Relaxed structures from a DFT study of Cl on O's site in amorphous InGaZnO4 of low density (5.53 g/cm³)

They can include metastable forms and reference structures, such as a clean host or a free molecule. Learned potentials proposed many of the starting structures, and made any amorphous part.

A periodic cell (1 Cl, 24 Ga, 24 In, 95 O and 24 Zn atoms, charge +1), relaxed in r2SCAN:
168
Lattice="13.157 0 0 0 13.157 0 0 0 13.157" pbc="T T T"
O 7.858 12.263 0.214
Zn 3.603 12.967 0.306
In 4.827 8.436 0.421
Zn 0.442 13.052 0.353
O 2.505 4.78 0.483
O 8.689 4.954 0.465
O 6.466 1.707 0.648
O 3.374 1.678 0.697
Zn 4.976 2.871 0.727
In 7.965 3.067 0.699
Ga 9.448 13.067 0.719
In 2.285 10.25 0.754
O 10.785 6.87 0.974
Ga 12.115 10.106 0.951
In 6.198 11.409 1.106
In 6.803 6.144 1.171
Zn 9.181 7.901 1.383
O 12.395 11.879 1.384
O 0.595 6.287 1.492
O 3.131 8.505 1.54
O 4.046 11.519 1.534
O 5.858 4.367 1.735
Ga 0.021 2.445 1.755
In 10.393 4.86 1.796
O 11.527 3.025 2.066
Ga 1.915 5.247 2.224
O 5.8 7.761 2.233
O 0.912 0.876 2.287
O 9.987 0.28 2.361
Zn 12.292 7.177 2.373
Zn 2.621 1.904 2.5
O 11.887 9.103 2.5
O 1.387 10.647 2.601
O 1.35 3.49 2.667
O 8.197 6.491 2.682
O 8.866 3.565 2.752
O 8.99 9.116 2.819
O 6.58 10.755 2.998
Zn 10.173 2.081 3.054
O 3.462 5.745 3.129
O 4.251 2.734 3.232
Ga 4.826 4.498 3.28
In 0.223 12.282 3.285
O 11.484 5.652 3.404
In 3.957 7.965 3.387
Zn 3.635 11.836 3.427
In 7.295 8.355 3.737
Ga 10.538 9.394 3.762
Zn 9.924 12.706 4.144
O 4.977 13.117 4.092
In 8.058 5.052 4.2
O 1.948 7.928 4.152
Ga 1.779 9.794 4.187
Ga 6.571 12.085 4.249
O 3.611 10.054 4.322
O 2.072 12.505 4.447
O 7.994 0.005 4.558
Ga 4.627 1.658 4.716
O 5.907 4.982 4.701
O 10.207 10.911 4.707
Zn 1.479 3.256 4.837
Ga 12.285 4.82 4.832
O 12.089 12.974 4.781
O 10.177 1.57 4.923
O 1.02 5.174 4.908
O 5.523 8.249 4.898
O 11.046 8.262 5.125
O 12.707 2.99 5.166
O 0.371 10.322 5.198
O 8.104 6.915 5.33
O 2.833 1.97 5.359
Ga 1.885 6.706 5.539
In 8.211 1.758 5.63
Ga 11.861 1.443 5.801
O 5.994 2.163 5.777
Zn 5.501 6.598 5.814
Zn 4.913 9.959 5.758
O 6.433 11.09 5.776
O 8.279 3.836 5.863
Zn 12.728 8.73 5.852
Ga 2.14 0.339 5.953
Zn 12.87 11.826 6.235
O 11.485 5.574 6.299
O 3.551 6.436 6.27
In 9.892 6.997 6.386
Zn 10.098 10.523 6.529
O 0.684 7.487 6.686
O 0.489 0.418 6.811
In 6.419 3.914 6.825
Zn 7.168 12.207 7.091
O 8.139 0.821 7.514
O 11.886 10.712 7.501
O 11.15 1.487 7.563
O 5.962 5.849 7.609
O 9.755 8.829 7.574
O 4.406 10.276 7.64
O 3.012 13.138 7.567
In 12.98 5.889 7.79
O 8.753 11.293 7.777
O 6.943 8.537 8.062
O 9.026 6.112 8.231
Zn 9.713 0.033 8.264
In 3.644 6.046 8.307
Ga 4.264 12.008 8.3
O 5.877 12.86 8.394
O 1.647 5.533 8.549
Ga 7.325 6.739 8.539
Zn 11.488 9.063 8.581
Ga 8.399 9.659 8.555
O 0.601 2.698 8.672
Ga 11.894 2.734 8.717
O 6.661 3.015 8.65
In 1.441 0.823 8.839
O 11.738 7.228 8.771
Ga 5.28 9.129 8.766
Ga 6.895 1.184 9.003
O 11.599 4.552 8.965
Zn 12.282 11.676 9.174
O 3.919 4.328 9.394
Ga 10.515 6.004 9.366
O 4.068 7.848 9.361
Zn 1.939 3.896 9.526
O 10.572 12.381 9.767
O 0.656 12.423 9.877
O 3.692 11.836 10.073
O 6.049 9.903 10.204
O 8.158 0.638 10.327
O 11.938 9.931 10.31
O 11.516 2.073 10.413
In 5.583 3.587 10.396
O 7.075 6.847 10.352
O 1.569 9.383 10.364
O 8.849 9.591 10.359
O 5.687 1.482 10.582
O 2.571 1.591 10.551
Zn 4.106 0.465 10.743
Ga 2.977 8.29 10.812
Zn 1.923 11.357 10.82
In 10.081 0.844 11.123
O 10.004 6.567 11.06
O 1.098 4.085 11.343
Ga 0.058 9.064 11.329
In 10.259 10.779 11.3
In 7.284 8.71 11.44
Zn 4.933 10.859 11.424
Zn 12.729 2.86 11.576
O 7.213 3.894 11.659
In 8.222 5.656 11.67
O 2.633 6.675 11.657
O 12.715 7.327 11.726
In 6.969 0.616 12.094
O 4.317 3.749 12.143
O 3.622 9.479 12.105
In 2.374 2.722 12.33
Ga 10.987 7.457 12.388
O 5.196 12.543 12.374
Ga 3.83 5.499 12.521
O 10.542 12.425 12.504
Cl 11.594 4.545 12.609
In 0.832 5.864 12.553
O 1.967 12.077 12.736
O 5.282 6.532 12.841
O 9.155 1.559 12.93
O 10.779 9.333 12.863
O 6.247 9.787 12.945
O 8.01 7.473 12.991
O 0.412 9.662 13.046
O 0.396 1.905 13.099

A periodic cell (1 Cl, 24 Ga, 24 In, 95 O and 24 Zn atoms, charge +1), relaxed in HSE06:
168
Lattice="13.157 0 0 0 13.157 0 0 0 13.157" pbc="T T T"
O 7.846 12.287 0.172
Zn 3.583 12.975 0.293
In 4.839 8.451 0.436
Zn 0.437 13.055 0.351
O 2.509 4.79 0.478
O 8.695 4.952 0.451
O 6.486 1.737 0.6
In 7.992 3.069 0.646
O 3.381 1.697 0.672
Zn 4.989 2.889 0.684
Ga 9.43 13.072 0.7
In 2.283 10.266 0.778
O 10.765 6.86 0.975
Ga 12.121 10.107 0.973
In 6.178 11.447 1.064
In 6.788 6.135 1.159
Zn 9.166 7.895 1.39
O 12.404 11.879 1.394
O 0.607 6.297 1.482
O 4.015 11.539 1.524
O 3.16 8.542 1.554
Ga 0.025 2.451 1.747
O 5.83 4.379 1.715
In 10.391 4.845 1.796
O 11.528 3.017 2.056
Ga 1.92 5.252 2.214
O 5.808 7.745 2.244
O 9.954 0.264 2.346
O 0.921 0.887 2.277
Zn 12.282 7.162 2.355
Zn 2.631 1.937 2.472
O 11.846 9.091 2.5
O 1.362 10.633 2.619
O 1.344 3.501 2.655
O 8.869 3.557 2.729
O 8.175 6.435 2.676
O 8.954 9.06 2.873
O 6.561 10.89 2.944
Zn 10.169 2.062 3.034
O 3.458 5.757 3.124
O 4.228 2.764 3.263
Ga 4.821 4.513 3.266
In 0.246 12.302 3.281
O 11.484 5.635 3.396
In 3.972 7.981 3.387
Zn 3.669 11.848 3.432
In 7.322 8.191 3.777
Ga 10.516 9.388 3.776
O 4.957 0.015 4.106
Zn 9.892 12.696 4.129
In 8.058 4.995 4.19
O 1.992 7.943 4.185
Ga 1.808 9.811 4.203
Ga 6.551 12.15 4.232
O 3.639 10.06 4.312
O 2.081 12.502 4.445
O 7.985 0.04 4.563
Ga 4.613 1.7 4.745
O 5.92 4.989 4.671
O 10.213 10.914 4.708
Zn 1.472 3.26 4.849
Ga 12.286 4.821 4.831
O 12.119 12.977 4.777
O 10.176 1.559 4.912
O 1.015 5.177 4.907
O 5.541 8.216 4.906
O 12.699 2.993 5.169
O 11.038 8.287 5.16
O 0.424 10.309 5.247
O 8.161 6.848 5.32
O 2.821 1.975 5.385
Ga 1.884 6.7 5.542
In 8.222 1.754 5.649
Zn 4.95 9.954 5.746
Ga 11.854 1.44 5.784
O 5.99 2.197 5.793
Zn 5.444 6.554 5.819
O 6.41 11.147 5.75
O 8.281 3.815 5.862
Zn 12.743 8.732 5.858
Ga 2.15 0.331 5.953
Zn 12.883 11.818 6.234
O 11.495 5.58 6.296
O 3.531 6.403 6.302
In 9.912 6.989 6.401
Zn 10.112 10.495 6.531
O 0.681 7.466 6.687
O 0.511 0.398 6.82
In 6.448 3.915 6.849
Zn 7.169 12.202 7.095
O 8.143 0.819 7.52
O 11.888 10.704 7.509
O 11.158 1.478 7.551
O 5.985 5.839 7.607
O 9.755 8.814 7.598
O 4.43 10.268 7.636
O 3.024 13.132 7.566
In 12.974 5.889 7.796
O 8.752 11.278 7.767
O 6.949 8.539 8.075
O 9.032 6.111 8.238
Zn 9.718 0.019 8.257
In 3.611 6.044 8.332
Ga 4.274 11.997 8.29
O 5.88 12.858 8.404
O 1.63 5.51 8.547
Ga 7.333 6.742 8.539
Zn 11.487 9.056 8.605
Ga 8.405 9.658 8.566
O 0.59 2.669 8.689
Ga 11.888 2.72 8.717
O 6.669 3.012 8.66
In 1.444 0.808 8.824
O 11.738 7.216 8.778
Ga 5.279 9.117 8.771
O 11.59 4.54 8.945
Ga 6.9 1.184 9.001
Zn 12.276 11.667 9.186
O 3.927 4.328 9.381
Ga 10.518 5.99 9.369
O 4.05 7.847 9.358
Zn 1.933 3.876 9.521
O 10.564 12.376 9.775
O 0.66 12.422 9.862
O 3.693 11.836 10.061
O 6.033 9.885 10.214
O 8.155 0.658 10.335
O 11.938 9.928 10.331
O 11.488 2.086 10.418
In 5.582 3.589 10.387
O 7.097 6.87 10.351
O 1.563 9.38 10.39
O 8.835 9.616 10.376
O 2.564 1.594 10.542
O 5.683 1.49 10.574
Zn 4.104 0.473 10.702
Ga 2.976 8.294 10.824
Zn 1.921 11.36 10.814
In 10.077 0.835 11.119
O 10.016 6.547 11.068
O 1.098 4.085 11.349
In 10.264 10.772 11.312
In 7.278 8.722 11.447
Ga 0.058 9.067 11.36
Zn 4.916 10.856 11.42
Zn 12.72 2.859 11.577
O 7.201 3.936 11.64
In 8.223 5.678 11.671
O 2.628 6.673 11.651
O 12.722 7.33 11.749
In 6.952 0.613 12.071
O 4.305 3.768 12.119
O 3.627 9.469 12.115
In 2.375 2.726 12.313
Ga 10.993 7.448 12.396
O 5.188 12.546 12.371
Ga 3.827 5.51 12.518
O 10.527 12.419 12.497
Cl 11.618 4.561 12.63
In 0.841 5.862 12.551
O 1.955 12.071 12.734
O 9.19 1.571 12.924
O 5.266 6.551 12.851
O 10.792 9.327 12.865
O 7.992 7.474 12.994
O 6.247 9.792 12.951
O 0.401 1.911 13.095
O 0.416 9.664 13.071

A periodic cell (1 Cl, 24 Ga, 24 In, 95 O and 24 Zn atoms, charge -1), relaxed in r2SCAN:
168
Lattice="13.157 0 0 0 13.157 0 0 0 13.157" pbc="T T T"
O 0.389 1.958 -0.001
O 7.959 12.186 0.2
O 2.5 4.888 0.291
Zn 3.669 13.008 0.325
Zn 0.422 13.115 0.321
O 9.316 4.628 0.427
In 4.711 8.46 0.355
Zn 5.015 2.884 0.65
O 3.373 1.7 0.693
O 6.515 1.72 0.712
Ga 9.514 13.064 0.731
O 10.976 6.884 0.822
In 2.267 10.344 0.773
In 6.515 6.015 0.889
Ga 12.104 10.168 0.936
In 8.043 3.087 0.957
In 11.323 4.688 1.025
In 6.249 11.37 1.076
O 12.427 11.934 1.395
O 0.697 6.422 1.51
Zn 9.215 7.296 1.486
O 3.067 8.58 1.538
O 4.061 11.542 1.552
Ga 0.126 2.394 1.846
O 5.766 4.317 1.795
O 11.58 2.831 2.092
Ga 2.016 5.265 2.062
O 5.7 7.713 2.127
O 9.961 0.275 2.399
O 1.036 0.86 2.361
Zn 12.316 7.216 2.388
Zn 2.709 1.923 2.506
O 7.9 6.229 2.502
O 11.88 9.145 2.474
O 1.424 3.546 2.649
O 1.379 10.65 2.645
O 9.015 8.785 2.738
O 8.522 3.176 3.034
O 6.644 10.81 2.982
Zn 10.163 2.105 3.119
O 11.67 5.488 3.125
O 3.45 5.746 3.147
Ga 4.81 4.492 3.348
In 3.948 7.973 3.341
In 0.246 12.295 3.305
O 4.225 2.738 3.368
Zn 3.68 11.86 3.449
In 7.268 8.123 3.6
Ga 10.47 9.328 3.699
In 8.053 4.923 4.132
O 5.009 13.129 4.139
O 1.99 7.945 4.195
Ga 1.825 9.823 4.231
Zn 9.972 12.698 4.175
O 3.661 10.062 4.322
Ga 6.618 12.096 4.263
O 2.098 12.46 4.509
O 10.101 10.837 4.646
Ga 12.305 4.758 4.68
O 8.049 13.125 4.696
Ga 4.638 1.65 4.809
O 5.888 4.956 4.774
O 12.069 12.926 4.786
Zn 1.538 3.269 4.898
O 5.548 8.217 4.851
O 10.235 1.561 5
O 11.08 8.2 5.039
O 12.753 2.929 5.088
O 1.023 5.145 5.104
O 8.186 6.827 5.16
O 0.421 10.299 5.268
O 2.846 1.96 5.473
In 8.238 1.815 5.592
Ga 1.944 6.704 5.563
Zn 4.984 9.952 5.74
O 6.02 2.16 5.838
Zn 5.498 6.599 5.837
Zn 12.727 8.695 5.793
O 6.443 11.14 5.813
Ga 11.913 1.434 5.879
O 8.298 3.869 5.943
Ga 2.118 0.33 5.989
O 11.466 5.521 6.127
Zn 12.856 11.802 6.242
In 9.904 6.993 6.336
O 3.583 6.454 6.36
Zn 10.023 10.586 6.5
O 0.732 7.527 6.682
O 0.443 0.423 6.804
In 6.443 3.935 6.859
Zn 7.163 12.318 7.1
O 9.709 8.884 7.501
O 11.812 10.756 7.49
O 8.103 0.947 7.556
O 5.975 5.873 7.639
In 12.985 5.869 7.587
O 4.466 10.348 7.639
O 2.973 13.129 7.607
O 11.148 1.516 7.66
O 8.72 11.348 7.822
O 9.065 6.179 8.138
O 6.951 8.524 8.093
Zn 9.644 0.119 8.335
Ga 4.28 12.059 8.332
O 1.712 5.449 8.395
In 3.683 6.119 8.418
O 5.87 12.949 8.447
O 11.667 7.199 8.533
Zn 11.441 9.055 8.539
O 0.563 2.663 8.559
Ga 7.367 6.719 8.586
Ga 8.394 9.68 8.568
O 6.345 3.056 8.721
Ga 5.312 9.185 8.771
In 1.461 0.86 8.895
Ga 11.879 2.729 8.857
O 11.793 4.595 8.916
Ga 6.887 1.267 9.072
Zn 12.27 11.709 9.145
Ga 10.531 5.939 9.309
O 3.996 8.012 9.316
Zn 1.332 4.075 9.576
O 10.604 12.495 9.788
O 0.638 12.455 9.881
Cl 9.065 3.76 10.022
O 4.25 5.107 10.107
O 3.752 11.937 10.121
O 6.094 9.864 10.248
O 11.884 9.965 10.245
O 8.208 0.655 10.336
O 1.544 9.567 10.303
O 7.263 6.735 10.398
O 8.855 9.59 10.379
O 2.597 1.613 10.561
O 11.691 2.225 10.649
In 5.762 3.724 10.648
O 5.803 1.58 10.743
Zn 4.193 0.586 10.779
Ga 2.919 8.446 10.767
Zn 1.963 11.484 10.854
O 10.182 6.581 11.038
In 10.146 0.992 11.154
Ga 0.059 9.203 11.286
In 10.223 10.889 11.265
O 0.933 4.168 11.399
Zn 5.003 10.893 11.42
O 2.463 6.84 11.525
In 7.322 8.58 11.475
O 12.747 7.45 11.638
In 8.536 5.506 11.778
Ga 3.767 5.505 11.966
Zn 12.386 3.334 12.078
O 3.579 9.608 12.081
In 7.086 0.627 12.187
O 4.247 3.644 12.156
In 2.286 2.758 12.328
Ga 11.029 7.64 12.307
O 6.912 4.34 12.36
O 5.288 12.534 12.431
O 10.625 12.505 12.495
In 0.807 6.005 12.574
O 5.065 6.628 12.65
O 10.814 9.468 12.801
O 1.988 12.167 12.758
O 6.268 9.708 12.949
O 9.122 1.547 12.96
O 8.032 7.26 13.007
O 0.411 9.768 13.017

A periodic cell (1 Cl, 24 Ga, 24 In, 95 O and 24 Zn atoms, charge -1), relaxed in HSE06:
168
Lattice="13.157 0 0 0 13.157 0 0 0 13.157" pbc="T T T"
O 7.935 12.206 0.183
O 2.506 4.891 0.284
Zn 3.656 13.01 0.317
Zn 0.431 13.115 0.324
O 9.324 4.618 0.387
In 4.719 8.465 0.367
Zn 5.021 2.903 0.615
O 3.379 1.712 0.673
O 6.531 1.756 0.672
Ga 9.492 13.058 0.725
O 10.952 6.878 0.832
In 2.264 10.352 0.796
In 8.069 3.087 0.924
In 6.503 6.009 0.877
In 11.316 4.685 1.027
Ga 12.111 10.167 0.953
In 6.231 11.391 1.051
O 12.44 11.931 1.4
O 0.713 6.434 1.494
Zn 9.191 7.313 1.479
O 4.041 11.555 1.546
O 3.095 8.613 1.554
Ga 0.128 2.405 1.828
O 5.733 4.331 1.777
O 11.584 2.83 2.087
Ga 2.019 5.27 2.051
O 5.702 7.699 2.137
O 1.038 0.873 2.349
O 9.953 0.259 2.386
Zn 12.316 7.205 2.366
Zn 2.714 1.957 2.477
O 7.893 6.193 2.485
O 11.848 9.137 2.476
O 1.42 3.555 2.628
O 1.361 10.642 2.662
O 8.982 8.764 2.778
O 8.544 3.189 2.985
O 6.621 10.925 2.952
Zn 10.164 2.086 3.108
O 11.687 5.482 3.127
O 3.444 5.762 3.138
Ga 4.801 4.511 3.336
In 3.958 7.984 3.344
In 0.267 12.315 3.296
O 4.191 2.776 3.405
Zn 3.71 11.871 3.454
In 7.271 8.014 3.617
Ga 10.45 9.322 3.709
O 4.993 0.029 4.139
In 8.048 4.882 4.112
O 2.032 7.962 4.23
Ga 1.852 9.841 4.246
Zn 9.96 12.691 4.163
O 3.684 10.072 4.316
Ga 6.602 12.168 4.252
O 2.103 12.463 4.504
O 8.047 0.006 4.684
Ga 12.32 4.764 4.685
O 5.899 4.966 4.747
O 10.103 10.836 4.652
Ga 4.627 1.69 4.834
O 12.09 12.922 4.775
Zn 1.538 3.269 4.921
O 5.561 8.194 4.856
O 10.241 1.55 4.996
O 12.754 2.937 5.107
O 1.035 5.147 5.087
O 8.232 6.771 5.138
O 11.07 8.224 5.067
O 0.472 10.285 5.315
O 2.84 1.961 5.505
In 8.259 1.803 5.627
Ga 1.948 6.698 5.569
Zn 5.015 9.951 5.73
Zn 5.463 6.569 5.843
Zn 12.742 8.693 5.787
O 6.413 11.204 5.792
Ga 11.919 1.426 5.87
O 6.017 2.187 5.854
O 8.298 3.848 5.924
Ga 2.12 0.323 5.989
O 11.485 5.539 6.128
Zn 12.862 11.792 6.235
In 9.914 6.983 6.332
O 3.572 6.425 6.39
Zn 10.036 10.558 6.507
O 0.729 7.507 6.68
O 0.449 0.415 6.798
In 6.472 3.937 6.873
Zn 7.154 12.307 7.121
O 9.714 8.869 7.523
O 11.815 10.752 7.497
O 8.103 0.936 7.568
O 6.007 5.863 7.631
In 12.976 5.88 7.604
O 4.494 10.342 7.64
O 2.97 13.112 7.606
O 11.145 1.502 7.651
O 8.714 11.331 7.816
O 9.078 6.19 8.132
O 6.956 8.528 8.107
Zn 9.651 0.102 8.335
Ga 4.281 12.047 8.326
O 1.695 5.434 8.399
In 3.648 6.123 8.439
O 5.86 12.956 8.459
O 0.544 2.625 8.581
Ga 7.38 6.722 8.583
O 11.684 7.19 8.574
Zn 11.446 9.047 8.557
Ga 8.402 9.674 8.579
O 6.367 3.061 8.729
Ga 5.309 9.173 8.781
In 1.467 0.842 8.888
Ga 11.862 2.714 8.854
O 11.789 4.581 8.902
Ga 6.888 1.271 9.076
Zn 12.262 11.698 9.16
Ga 10.53 5.927 9.316
O 3.973 8.017 9.307
Zn 1.302 4.053 9.568
O 10.592 12.477 9.803
O 0.642 12.448 9.865
Cl 9.062 3.811 10.008
O 4.282 5.132 10.099
O 3.75 11.931 10.112
O 8.206 0.677 10.346
O 1.537 9.557 10.331
O 6.073 9.842 10.264
O 11.888 9.957 10.266
O 7.283 6.762 10.392
O 8.837 9.612 10.395
O 2.593 1.604 10.553
O 11.643 2.226 10.645
In 5.763 3.729 10.639
Zn 4.198 0.587 10.746
O 5.802 1.59 10.737
Ga 2.915 8.44 10.777
Zn 1.96 11.479 10.85
O 10.186 6.585 11.043
In 10.14 0.964 11.162
Ga 0.057 9.196 11.316
In 10.231 10.869 11.277
O 0.937 4.16 11.398
Zn 4.983 10.889 11.422
O 2.456 6.825 11.507
In 7.314 8.589 11.479
O 12.757 7.445 11.67
In 8.53 5.524 11.772
Ga 3.769 5.511 11.958
Zn 12.386 3.322 12.069
O 4.233 3.651 12.123
O 3.58 9.589 12.09
In 7.076 0.633 12.176
In 2.287 2.755 12.31
O 6.903 4.363 12.337
Ga 11.037 7.625 12.319
O 5.282 12.54 12.423
O 10.6 12.482 12.497
In 0.814 5.988 12.573
O 5.049 6.637 12.663
O 10.832 9.457 12.806
O 1.984 12.153 12.758
O 9.133 1.54 12.955
O 8.009 7.262 13.005
O 6.266 9.707 12.962
O 0.417 9.765 13.04
O 0.401 1.956 13.146

A periodic cell (24 Ga, 24 In, 96 O and 24 Zn atoms), relaxed in r2SCAN:
168
Lattice="13.157 0 0 0 13.157 0 0 0 13.157" pbc="T T T"
O 7.912 12.167 0.208
O 2.52 4.833 0.315
In 4.66 8.407 0.339
Zn 3.657 12.979 0.29
Zn 0.416 13.096 0.306
O 9.153 4.693 0.466
O 3.353 1.672 0.668
O 6.488 1.679 0.731
Zn 5.001 2.848 0.684
In 2.246 10.326 0.804
Ga 9.462 13.011 0.768
In 8.012 3.046 0.918
O 10.912 6.904 0.978
Ga 12.103 10.13 0.976
In 6.552 6.161 1.108
In 6.207 11.336 1.084
O 12.423 11.91 1.379
In 10.962 4.765 1.463
Zn 9.188 7.554 1.518
O 0.765 6.463 1.575
O 3.061 8.567 1.563
O 4.018 11.529 1.558
Ga 0.096 2.46 1.714
O 5.896 4.312 1.754
O 11.554 2.845 2.084
Ga 2.034 5.263 2.085
O 5.708 7.804 2.184
O 0.975 0.897 2.303
O 9.964 0.213 2.422
Zn 12.4 7.217 2.437
Zn 2.671 1.916 2.482
O 11.896 9.133 2.537
O 1.41 3.534 2.614
O 7.977 6.374 2.621
O 1.322 10.607 2.672
O 9.014 8.926 2.849
O 8.672 3.296 2.952
O 6.611 10.759 2.994
Zn 10.168 2.035 3.115
O 3.527 5.723 3.106
O 4.272 2.709 3.278
Ga 4.872 4.46 3.308
O 11.614 5.567 3.329
In 0.237 12.322 3.259
In 3.937 7.969 3.373
Zn 3.667 11.833 3.447
In 7.271 8.252 3.711
Ga 10.531 9.326 3.796
O 5.003 13.091 4.149
In 8.107 4.954 4.159
O 1.993 7.91 4.249
Zn 9.959 12.654 4.204
Ga 1.8 9.796 4.256
O 3.639 10.047 4.332
Ga 6.605 12.056 4.269
O 2.071 12.442 4.465
O 5.934 4.939 4.744
O 10.155 10.83 4.744
O 8.027 13.104 4.675
Ga 4.652 1.635 4.757
Zn 1.517 3.231 4.827
Ga 12.331 4.764 4.815
O 12.085 12.899 4.778
O 5.535 8.206 4.904
O 10.227 1.511 4.995
O 1.06 5.114 5.034
O 12.741 2.922 5.138
O 11.108 8.184 5.135
O 8.181 6.831 5.273
O 2.847 1.931 5.383
O 0.464 10.204 5.394
In 8.246 1.762 5.628
Ga 1.96 6.641 5.597
O 6.016 2.149 5.818
Zn 5.525 6.563 5.843
Zn 4.944 9.939 5.762
O 6.458 11.068 5.804
Ga 2.123 0.31 5.941
Ga 11.912 1.395 5.866
O 8.329 3.828 5.928
Zn 12.789 8.579 5.881
Zn 12.838 11.746 6.219
O 11.525 5.519 6.282
O 3.615 6.398 6.364
In 9.922 6.946 6.4
Zn 10.045 10.53 6.58
O 0.447 0.392 6.77
In 6.467 3.913 6.835
O 0.776 7.404 6.781
Zn 7.167 12.234 7.104
O 8.117 0.859 7.556
O 11.12 1.455 7.638
O 9.745 8.811 7.592
O 11.819 10.769 7.553
O 2.959 13.109 7.569
O 5.992 5.826 7.656
O 4.441 10.316 7.653
In 13.039 5.784 7.782
O 8.711 11.281 7.859
O 6.948 8.487 8.13
Zn 9.676 0.058 8.327
O 9.071 6.103 8.26
Ga 4.256 12.034 8.31
O 1.786 5.246 8.39
In 3.681 6.092 8.422
O 5.853 12.911 8.399
O 0.465 2.638 8.538
Ga 7.357 6.689 8.615
Zn 11.507 9.063 8.568
Ga 8.4 9.624 8.614
O 6.543 3.042 8.711
O 11.79 7.217 8.695
In 1.364 0.812 8.787
Ga 11.803 2.721 8.81
Ga 5.296 9.159 8.785
Ga 6.888 1.206 9.05
O 11.635 4.568 8.99
Zn 12.252 11.697 9.222
O 3.99 7.975 9.336
Ga 10.57 6.038 9.386
Zn 1.697 3.755 9.544
O 10.553 12.432 9.831
O 0.614 12.485 9.935
O 4.219 5.056 10.114
O 3.694 11.962 10.105
O 2.559 1.83 10.345
O 1.51 9.518 10.321
O 6.064 9.879 10.25
O 11.886 9.954 10.304
O 8.17 0.705 10.37
O 7.225 6.742 10.432
O 8.839 9.532 10.424
Zn 4.048 0.648 10.6
O 11.413 2.285 10.578
In 5.703 3.634 10.558
O 5.708 1.495 10.66
Ga 2.894 8.405 10.783
Zn 1.923 11.429 10.858
O 10.147 6.47 11.135
In 10.101 0.875 11.21
O 1.056 4.115 11.291
Ga 0.039 9.141 11.335
In 10.215 10.796 11.333
Zn 4.951 10.904 11.41
In 7.27 8.602 11.498
O 2.493 6.823 11.612
O 12.732 7.397 11.685
Zn 12.473 3.233 11.824
In 8.412 5.56 11.831
O 7.219 3.929 11.93
Ga 3.785 5.473 12.011
O 3.562 9.59 12.075
In 7.011 0.615 12.177
O 4.313 3.624 12.183
In 2.302 2.778 12.341
Ga 11.052 7.515 12.416
O 10.587 12.42 12.546
O 5.288 12.479 12.473
In 0.775 5.899 12.611
O 5.139 6.535 12.73
O 1.975 12.137 12.744
O 10.804 9.375 12.866
O 9.125 1.502 13.007
O 6.222 9.665 12.975
O 0.377 1.909 13.065
O 12.32 4.626 13.08
O 7.997 7.303 13.062
O 0.403 9.731 13.051
